Relaxed point defects in La2GdO3 (P-3m1)

Each is one defect in a periodic cell, named by the atoms that it adds and removes. Nearby atoms may have rearranged, and its site needn't be the most stable one. Unless it was free, the lattice is the bulk crystal's, which may come from another functional.

One interstitial He atom (Gd4HeLa8O12, net moment 0.1 μB), relaxed in r2SCAN with the lattice free:
25
Lattice="-0.0004 6.1701 -0.0031 7.1404 -0.0005 0.0001 -0.0001 0.0046 -8.9659" pbc="T T T"
Gd 1.787 3.058 -8.9
Gd 5.357 3.058 -8.901
Gd 3.574 6.159 -8.893
O 1.778 0.999 -7.718
O 5.371 1.001 -7.718
O 0.001 4.106 -7.721
O 3.572 4.082 -7.682
He 0.004 6.156 -6.749
La 3.574 2.024 -5.955
La 0.002 2.181 -5.895
La 1.894 5.053 -5.894
La 5.252 5.053 -5.893
O 0.005 0.009 -4.454
O 1.789 3.054 -4.379
O 5.357 3.053 -4.38
O 3.571 6.135 -4.357
La 1.766 1.006 -2.915
La 5.381 1.006 -2.916
La 0.002 4.111 -2.904
La 3.574 4.054 -2.897
O 3.572 2.025 -1.187
O 0.002 2.052 -1.199
O 1.821 5.108 -1.206
O 5.329 5.108 -1.206
Gd 0.004 6.142 -0.096
